Relaxed structures from a DFT study of Sc(MeCp)3 adsorbed on Al/Sc-terminated Al3Sc(111)

They can include metastable forms and reference structures, such as a clean host or a free molecule. Learned potentials proposed many of the starting structures, and made any amorphous part.

A slab (Al84C18H21Sc29), relaxed in rev-vdW-DF2 with the first 56 atoms held:
152
Lattice="15.3199 0 0 -7.66 13.2674 0 0 0 27.5" pbc="T T F"
Sc 0 0 6
Al 7.66 0 6
Al 2.736 0.948 6
Al 10.396 0.948 6
Sc 5.471 1.895 6
Al 13.131 1.895 6
Al 0.547 2.843 6
Al 8.207 2.843 6
Al 3.283 3.791 6
Sc 10.943 3.791 6
Al -1.641 4.738 6
Al 6.019 4.738 6
Sc 1.094 5.686 6
Al 8.754 5.686 6
Al -3.83 6.634 6
Al 3.83 6.634 6
Al -1.094 7.581 6
Sc 6.566 7.581 6
Al 1.641 8.529 6
Al 9.301 8.529 6
Sc -3.283 9.477 6
Al 4.377 9.477 6
Al -0.547 10.424 6
Al 7.113 10.424 6
Al -5.471 11.372 6
Sc 2.189 11.372 6
Al -2.736 12.32 6
Al 4.924 12.32 6
Al 6.019 0.316 8.364
Al 13.678 0.316 8.364
Al 1.094 1.264 8.364
Sc 8.754 1.264 8.364
Al 3.83 2.211 8.364
Al 11.49 2.211 8.364
Sc -1.094 3.159 8.364
Al 6.566 3.159 8.364
Al 1.641 4.107 8.364
Al 9.301 4.107 8.364
Sc 4.377 5.054 8.364
Al 12.037 5.054 8.364
Al -0.547 6.002 8.364
Al 7.113 6.002 8.364
Al 2.189 6.95 8.364
Sc 9.848 6.95 8.364
Al -2.736 7.897 8.364
Al 4.924 7.897 8.364
Sc 0 8.845 8.364
Al 7.66 8.845 8.364
Al -4.924 9.793 8.364
Al 2.736 9.793 8.364
Al -2.189 10.74 8.364
Sc 5.471 10.74 8.364
Al 0.547 11.688 8.364
Al 8.207 11.688 8.364
Sc -4.377 12.636 8.364
Al 3.283 12.636 8.364
Sc 12.03 0.635 10.732
Sc 2.179 2.532 10.712
Sc 7.673 4.437 10.708
Sc -2.186 6.322 10.729
Sc 3.289 8.211 10.729
Sc 8.759 10.117 10.732
Sc -1.087 11.998 10.704
Al 4.395 0.652 10.836
Al -0.566 1.608 10.775
Al 7.098 1.59 10.849
Al 9.823 2.501 10.776
Al 4.938 3.461 10.843
Al 12.618 3.473 10.78
Al -0.027 4.403 10.782
Al 2.77 5.371 10.765
Al 10.395 5.406 10.772
Al 5.45 6.294 10.774
Al 0.54 7.296 10.777
Al 8.245 7.273 10.776
Al -4.396 8.193 10.78
Al -1.607 9.15 10.77
Al 6.014 9.191 10.775
Al 1.084 10.081 10.771
Al -3.841 11.089 10.761
Al 3.866 11.05 10.779
Al 6.545 11.984 10.778
Al -5.986 12.945 10.764
Al 1.632 12.99 10.772
Sc 15.312 0 13.06
Al 2.679 0.888 13.114
Sc 10.951 3.799 13.06
Al 3.256 3.883 13.124
Sc 1.09 5.697 13.065
Sc 6.573 7.592 13.062
Sc -3.281 9.474 13.057
Sc 2.197 11.37 13.06
Al -2.781 12.269 13.106
Al 8.263 2.836 13.158
Al 6.004 4.802 13.155
Al 8.777 5.713 13.245
Al -0.534 10.397 13.214
Al 0.072 13.265 13.159
Al 10.384 0.956 13.274
Al 13.143 1.919 13.269
Al 0.533 2.85 13.273
Al -1.636 4.725 13.272
Al 3.84 6.627 13.265
Al 11.48 6.645 13.275
Al -1.08 7.601 13.277
Al 1.63 8.536 13.272
Al 9.311 8.52 13.274
Al 4.392 9.499 13.265
Al 7.097 10.431 13.27
Al -5.458 11.39 13.272
Al 4.93 12.305 13.265
Sc 5.456 1.907 13.662
H 2.978 1.883 15.746
H -1.093 11.509 15.742
H -2.995 13.027 15.678
C 4.065 1.924 15.777
C 4.943 0.8 15.871
C 4.847 3.103 15.878
H 4.455 4.119 15.925
H 7.217 0.751 15.969
C 6.288 1.321 16.02
H 7.231 4.653 15.954
C 6.21 2.747 16.056
H 8.306 3.255 16.205
H -3.746 10.727 16.247
C 7.317 3.673 16.449
C -1.077 11.472 16.832
H -3.174 9.203 16.936
C -3.36 10.265 17.172
H 0.901 12.399 17.322
H 7.287 3.851 17.54
C -2.1 10.922 17.651
C -0.026 11.939 17.664
H -4.157 10.297 17.93
H 2.201 0.314 17.968
H 2.181 2.088 18.032
Sc 5.677 0.078 18.163
H 4.652 3.059 18.391
C 2.365 1.184 18.626
C 4.74 2.194 19.042
C -1.675 11.066 18.999
C -0.398 11.694 19.009
C 3.739 1.206 19.232
H 1.597 1.135 19.414
C 5.868 1.859 19.839
H 6.794 2.429 19.91
H -2.23 10.735 19.875
H 0.199 11.921 19.889
C 4.266 0.249 20.146
C 5.569 0.662 20.533
H -3.922 12.638 20.513
H 6.221 0.145 21.233

A slab (Al84C18H21Sc29), relaxed in rev-vdW-DF2 with the first 56 atoms held:
152
Lattice="15.3199 0 0 -7.66 13.2674 0 0 0 27.5" pbc="T T F"
Sc 0 0 6
Al 7.66 0 6
Al 2.736 0.948 6
Al 10.396 0.948 6
Sc 5.471 1.895 6
Al 13.131 1.895 6
Al 0.547 2.843 6
Al 8.207 2.843 6
Al 3.283 3.791 6
Sc 10.943 3.791 6
Al -1.641 4.738 6
Al 6.019 4.738 6
Sc 1.094 5.686 6
Al 8.754 5.686 6
Al -3.83 6.634 6
Al 3.83 6.634 6
Al -1.094 7.581 6
Sc 6.566 7.581 6
Al 1.641 8.529 6
Al 9.301 8.529 6
Sc -3.283 9.477 6
Al 4.377 9.477 6
Al -0.547 10.424 6
Al 7.113 10.424 6
Al -5.471 11.372 6
Sc 2.189 11.372 6
Al -2.736 12.32 6
Al 4.924 12.32 6
Al 6.019 0.316 8.364
Al 13.678 0.316 8.364
Al 1.094 1.264 8.364
Sc 8.754 1.264 8.364
Al 3.83 2.211 8.364
Al 11.49 2.211 8.364
Sc -1.094 3.159 8.364
Al 6.566 3.159 8.364
Al 1.641 4.107 8.364
Al 9.301 4.107 8.364
Sc 4.377 5.054 8.364
Al 12.037 5.054 8.364
Al -0.547 6.002 8.364
Al 7.113 6.002 8.364
Al 2.189 6.95 8.364
Sc 9.848 6.95 8.364
Al -2.736 7.897 8.364
Al 4.924 7.897 8.364
Sc 0 8.845 8.364
Al 7.66 8.845 8.364
Al -4.924 9.793 8.364
Al 2.736 9.793 8.364
Al -2.189 10.74 8.364
Sc 5.471 10.74 8.364
Al 0.547 11.688 8.364
Al 8.207 11.688 8.364
Sc -4.377 12.636 8.364
Al 3.283 12.636 8.364
Sc 12.039 0.628 10.705
Sc 2.184 2.53 10.732
Sc 7.648 4.428 10.712
Sc -2.175 6.332 10.704
Sc 3.287 8.217 10.729
Sc 8.76 10.105 10.726
Sc -1.089 12.012 10.733
Al 4.359 0.613 10.781
Al -0.55 1.61 10.757
Al 7.156 1.577 10.781
Al 9.86 2.551 10.847
Al 4.908 3.501 10.776
Al 12.567 3.488 10.842
Al -0.021 4.398 10.773
Al 2.771 5.367 10.78
Al 10.406 5.352 10.847
Al 5.449 6.3 10.78
Al 0.548 7.301 10.775
Al 8.253 7.256 10.78
Al -4.394 8.191 10.767
Al -1.602 9.166 10.777
Al 6.012 9.19 10.78
Al 1.076 10.088 10.777
Al 3.865 11.045 10.767
Al -3.834 11.086 10.774
Al 6.556 11.975 10.768
Al -5.979 12.945 10.78
Al 1.628 12.985 10.764
Al 10.337 0.897 13.119
Sc 5.467 1.896 13.068
Al 13.222 1.889 13.098
Al -1.567 4.741 13.144
Sc 1.109 5.694 13.062
Al -3.845 6.692 13.136
Sc 6.569 7.585 13.067
Sc -3.276 9.485 13.058
Sc 2.192 11.366 13.054
Sc -7.649 13.264 13.057
Al 8.166 2.808 13.171
Al 8.747 5.736 13.185
Al 9.313 8.515 13.241
Al 4.941 12.29 13.199
Al 7.673 0.016 13.276
Al 2.743 0.933 13.27
Al 0.538 2.851 13.273
Al 3.299 3.811 13.271
Al 6.007 4.745 13.27
Al 3.84 6.621 13.27
Al -1.079 7.597 13.266
Al 1.629 8.538 13.268
Al 4.397 9.493 13.273
Al -0.537 10.41 13.273
Al 7.104 10.429 13.274
Al -5.458 11.39 13.267
Al -2.753 12.325 13.268
Sc 10.965 3.794 13.698
H 12.768 2.295 15.672
H 4.217 13.228 15.708
H 10.085 1.717 15.802
C 10.546 2.694 15.946
C 11.96 3 15.882
C 12.087 4.425 15.923
C 9.85 3.939 16.028
H -2.294 4.975 15.977
H 9.537 6.759 16.027
H 14.543 0.947 16.119
H 8.773 4.052 16.147
C 10.794 4.999 16.053
H -4.04 7.105 16.073
C 10.501 6.416 16.433
H 7.301 12.594 16.686
C 4.292 13.195 16.796
C 14.53 0.291 17.006
H 2.177 12.788 17.403
C 13.146 0.09 17.55
H 10.453 6.509 17.532
C 3.215 12.958 17.689
H -0.114 0.721 17.759
Sc 11.638 1.98 18.148
H 12.403 5.024 18.474
H 9.792 4.426 18.818
C 5.129 13.236 18.92
H -0.553 3.554 19.032
C 3.73 12.984 19.008
C 12.004 4.225 19.093
C 10.633 3.915 19.279
H 13.483 0.028 19.756
C 12.784 3.324 19.875
H 3.163 12.831 19.923
C -1.04 3.324 19.992
C 10.555 2.817 20.176
H -0.662 2.354 20.343
H 9.642 2.337 20.525
C 11.877 2.469 20.553
H -0.704 4.088 20.712
H 12.157 1.665 21.23

A slab (Al84C18H21Sc29), relaxed in rev-vdW-DF2 with the first 56 atoms held:
152
Lattice="15.3199 0 0 -7.66 13.2674 0 0 0 27.5" pbc="T T F"
Sc 0 0 6
Al 7.66 0 6
Al 2.736 0.948 6
Al 10.396 0.948 6
Sc 5.471 1.895 6
Al 13.131 1.895 6
Al 0.547 2.843 6
Al 8.207 2.843 6
Al 3.283 3.791 6
Sc 10.943 3.791 6
Al -1.641 4.738 6
Al 6.019 4.738 6
Sc 1.094 5.686 6
Al 8.754 5.686 6
Al -3.83 6.634 6
Al 3.83 6.634 6
Al -1.094 7.581 6
Sc 6.566 7.581 6
Al 1.641 8.529 6
Al 9.301 8.529 6
Sc -3.283 9.477 6
Al 4.377 9.477 6
Al -0.547 10.424 6
Al 7.113 10.424 6
Al -5.471 11.372 6
Sc 2.189 11.372 6
Al -2.736 12.32 6
Al 4.924 12.32 6
Al 6.019 0.316 8.364
Al 13.678 0.316 8.364
Al 1.094 1.264 8.364
Sc 8.754 1.264 8.364
Al 3.83 2.211 8.364
Al 11.49 2.211 8.364
Sc -1.094 3.159 8.364
Al 6.566 3.159 8.364
Al 1.641 4.107 8.364
Al 9.301 4.107 8.364
Sc 4.377 5.054 8.364
Al 12.037 5.054 8.364
Al -0.547 6.002 8.364
Al 7.113 6.002 8.364
Al 2.189 6.95 8.364
Sc 9.848 6.95 8.364
Al -2.736 7.897 8.364
Al 4.924 7.897 8.364
Sc 0 8.845 8.364
Al 7.66 8.845 8.364
Al -4.924 9.793 8.364
Al 2.736 9.793 8.364
Al -2.189 10.74 8.364
Sc 5.471 10.74 8.364
Al 0.547 11.688 8.364
Al 8.207 11.688 8.364
Sc -4.377 12.636 8.364
Al 3.283 12.636 8.364
Sc 12.045 0.626 10.703
Sc 2.182 2.53 10.732
Sc 7.65 4.426 10.712
Sc -2.176 6.332 10.708
Sc 3.285 8.216 10.729
Sc 8.76 10.105 10.729
Sc -1.09 12.011 10.732
Al 4.355 0.611 10.778
Al -0.556 1.617 10.771
Al 7.145 1.572 10.763
Al 9.866 2.547 10.836
Al 4.905 3.503 10.775
Al -0.027 4.396 10.779
Al 2.768 5.368 10.78
Al 10.41 5.355 10.843
Al 5.444 6.299 10.782
Al 0.546 7.301 10.773
Al 8.242 7.265 10.765
Al -4.399 8.187 10.775
Al -1.604 9.167 10.776
Al 6.011 9.191 10.777
Al 1.075 10.088 10.78
Al 3.864 11.045 10.77
Al -3.835 11.085 10.775
Al 6.556 11.976 10.77
Al -5.982 12.945 10.778
Al 1.63 12.982 10.76
Al 12.569 3.486 10.85
Al 10.349 0.893 13.101
Sc 5.463 1.894 13.059
Al 8.151 2.782 13.112
Sc 1.101 5.694 13.062
Al 8.729 5.777 13.126
Sc 6.561 7.592 13.065
Sc -3.276 9.486 13.062
Sc 2.19 11.368 13.059
Sc -7.652 13.265 13.059
Al 13.205 1.893 13.154
Al -1.589 4.732 13.166
Al -3.844 6.691 13.16
Al -1.073 7.607 13.248
Al 4.936 12.291 13.21
Al 7.672 0.017 13.272
Al 2.741 0.932 13.265
Al 0.535 2.85 13.274
Al 3.295 3.813 13.27
Al 6.005 4.744 13.272
Al 3.835 6.62 13.273
Al 1.631 8.539 13.275
Al 9.312 8.521 13.265
Al 4.391 9.495 13.277
Al -0.538 10.415 13.275
Al 7.101 10.431 13.272
Al -5.457 11.393 13.265
Al -2.752 12.325 13.27
Sc 10.923 3.795 13.669
H 12.271 0.21 15.738
H 10.233 1.594 15.666
H 8.442 3.629 15.743
C 9.525 3.724 15.778
C 10.458 2.646 15.869
C 10.246 4.94 15.89
H 9.804 5.935 15.94
H 12.73 2.709 15.985
C 11.774 3.232 16.032
H -2.788 6.612 16.005
C 11.624 4.652 16.074
H 1.934 12.588 16.105
H -1.631 5.276 16.203
C -2.637 5.629 16.475
H 2.583 11.056 16.708
C 12.227 0.137 16.826
C 2.325 12.086 17.008
H 14.132 1.133 17.452
H -2.657 5.778 17.57
C 3.528 12.783 17.571
C 13.209 0.622 17.728
H 1.507 12.018 17.742
H 7.667 2.004 17.936
H 7.599 3.776 17.974
Sc 11.171 1.927 18.161
H 10.011 4.854 18.407
C 7.798 2.886 18.585
C 3.873 12.902 18.944
C 12.78 0.315 19.043
C 10.124 3.984 19.049
C 9.162 2.953 19.208
H 7.022 2.829 19.364
H 3.289 12.517 19.776
C 11.25 3.688 19.865
H 13.318 0.537 19.961
H 12.148 4.296 19.962
C 9.712 2.007 20.119
H 9.215 1.102 20.466
C 10.989 2.47 20.537
H 11.647 1.973 21.245

A slab (Al84C18H21Sc29), relaxed in rev-vdW-DF2 with the first 56 atoms held:
152
Lattice="15.3199 0 0 -7.66 13.2674 0 0 0 27.5" pbc="T T F"
Sc 0 0 6
Al 7.66 0 6
Al 2.736 0.948 6
Al 10.396 0.948 6
Sc 5.471 1.895 6
Al 13.131 1.895 6
Al 0.547 2.843 6
Al 8.207 2.843 6
Al 3.283 3.791 6
Sc 10.943 3.791 6
Al -1.641 4.738 6
Al 6.019 4.738 6
Sc 1.094 5.686 6
Al 8.754 5.686 6
Al -3.83 6.634 6
Al 3.83 6.634 6
Al -1.094 7.581 6
Sc 6.566 7.581 6
Al 1.641 8.529 6
Al 9.301 8.529 6
Sc -3.283 9.477 6
Al 4.377 9.477 6
Al -0.547 10.424 6
Al 7.113 10.424 6
Al -5.471 11.372 6
Sc 2.189 11.372 6
Al -2.736 12.32 6
Al 4.924 12.32 6
Al 6.019 0.316 8.364
Al 13.678 0.316 8.364
Al 1.094 1.264 8.364
Sc 8.754 1.264 8.364
Al 3.83 2.211 8.364
Al 11.49 2.211 8.364
Sc -1.094 3.159 8.364
Al 6.566 3.159 8.364
Al 1.641 4.107 8.364
Al 9.301 4.107 8.364
Sc 4.377 5.054 8.364
Al 12.037 5.054 8.364
Al -0.547 6.002 8.364
Al 7.113 6.002 8.364
Al 2.189 6.95 8.364
Sc 9.848 6.95 8.364
Al -2.736 7.897 8.364
Al 4.924 7.897 8.364
Sc 0 8.845 8.364
Al 7.66 8.845 8.364
Al -4.924 9.793 8.364
Al 2.736 9.793 8.364
Al -2.189 10.74 8.364
Sc 5.471 10.74 8.364
Al 0.547 11.688 8.364
Al 8.207 11.688 8.364
Sc -4.377 12.636 8.364
Al 3.283 12.636 8.364
Sc 12.044 0.627 10.703
Sc 2.181 2.53 10.732
Sc 7.649 4.427 10.711
Sc -2.176 6.333 10.708
Sc 3.285 8.217 10.729
Sc 8.76 10.105 10.729
Sc -1.091 12.011 10.732
Al 4.355 0.611 10.778
Al -0.556 1.617 10.77
Al 7.145 1.572 10.763
Al 9.865 2.548 10.835
Al 4.905 3.503 10.774
Al 12.568 3.486 10.848
Al -0.027 4.396 10.777
Al 2.768 5.368 10.78
Al 10.409 5.355 10.845
Al 5.444 6.299 10.781
Al 0.546 7.301 10.773
Al 8.243 7.264 10.768
Al -4.399 8.186 10.777
Al -1.604 9.167 10.777
Al 6.011 9.19 10.778
Al 1.075 10.087 10.78
Al 3.865 11.045 10.771
Al -3.835 11.085 10.775
Al 6.555 11.976 10.772
Al -5.983 12.945 10.778
Al 1.63 12.981 10.758
Al 10.348 0.89 13.097
Sc 5.462 1.894 13.059
Al 8.15 2.784 13.111
Sc 1.1 5.694 13.061
Al 8.729 5.773 13.132
Sc 6.561 7.591 13.066
Sc -3.277 9.485 13.063
Sc 2.19 11.368 13.059
Sc -7.652 13.265 13.06
Al 13.206 1.892 13.152
Al -1.591 4.731 13.161
Al -3.845 6.688 13.166
Al -1.074 7.607 13.247
Al 4.935 12.295 13.22
Al 7.672 0.017 13.271
Al 2.741 0.932 13.264
Al 0.534 2.85 13.274
Al 3.294 3.813 13.269
Al 6.003 4.744 13.271
Al 3.834 6.62 13.272
Al 1.63 8.539 13.274
Al 9.312 8.52 13.266
Al 4.391 9.496 13.277
Al -0.539 10.414 13.275
Al 7.1 10.431 13.272
Al -5.457 11.393 13.265
Al -2.752 12.325 13.27
Sc 10.921 3.79 13.668
H 10.224 1.571 15.649
H 12.321 0.184 15.828
H 8.445 3.62 15.758
C 9.53 3.708 15.785
C 10.456 2.619 15.854
C 10.26 4.917 15.913
H 12.728 2.664 15.964
C 11.777 3.194 16.02
H 9.825 5.913 15.979
H -2.774 6.576 16.027
C 11.638 4.616 16.078
H -1.612 5.234 16.14
H 1.928 12.607 16.108
C -2.605 5.58 16.464
H 2.591 11.081 16.707
C 12.221 0.141 16.914
C 2.306 12.102 17.015
H 14.097 1.141 17.615
H -2.573 5.699 17.562
C 3.48 12.812 17.619
H 1.472 12.01 17.726
C 13.159 0.641 17.855
Sc 11.116 1.975 18.167
H 8.491 3.717 18.274
H 10.79 5.055 18.684
H 7.691 1.065 18.931
C 9.288 3.422 18.952
C 3.752 12.968 19.005
C 12.659 0.372 19.152
C 10.497 4.129 19.172
C 9.277 2.268 19.788
H 3.12 12.605 19.813
C 8.159 1.274 19.904
H 13.144 0.623 20.093
C 11.246 3.416 20.144
H 8.507 0.322 20.328
C 10.487 2.281 20.53
H 12.224 3.694 20.534
H 7.366 1.658 20.566
H 10.787 1.53 21.258
